Relaxed crystal structures

LaTaO4 (Pbcm), relaxed in r2SCAN+rVV10:
{"group": "Pbcm", "cell": {"a": 3.976, "b": 11.024, "c": 7.511}, "sites": [["La", "4d", 0.2458, 0.0271, 0.25], ["Ta", "4c", 0.7346, 0.25, 0], ["O", "4c", 0.2474, 0.25, 0], ["O", "4d", 0.2476, 0.8067, 0.25], ["O", "8e", 0.2513, 0.5787, 0.0692]]}

La2S3 (Pnma), relaxed in r2SCAN+rVV10:
{"group": "Pnma", "cell": {"a": 7.587, "b": 4.15, "c": 15.844}, "sites": [["La", "4c", 0.145, 0.25, 0.2045], ["La", "4c", 0.2645, 0.25, 0.9558], ["S", "4c", 0.0103, 0.25, 0.3903], ["S", "4c", 0.1462, 0.25, 0.7802], ["S", "4c", 0.3714, 0.25, 0.567]]}
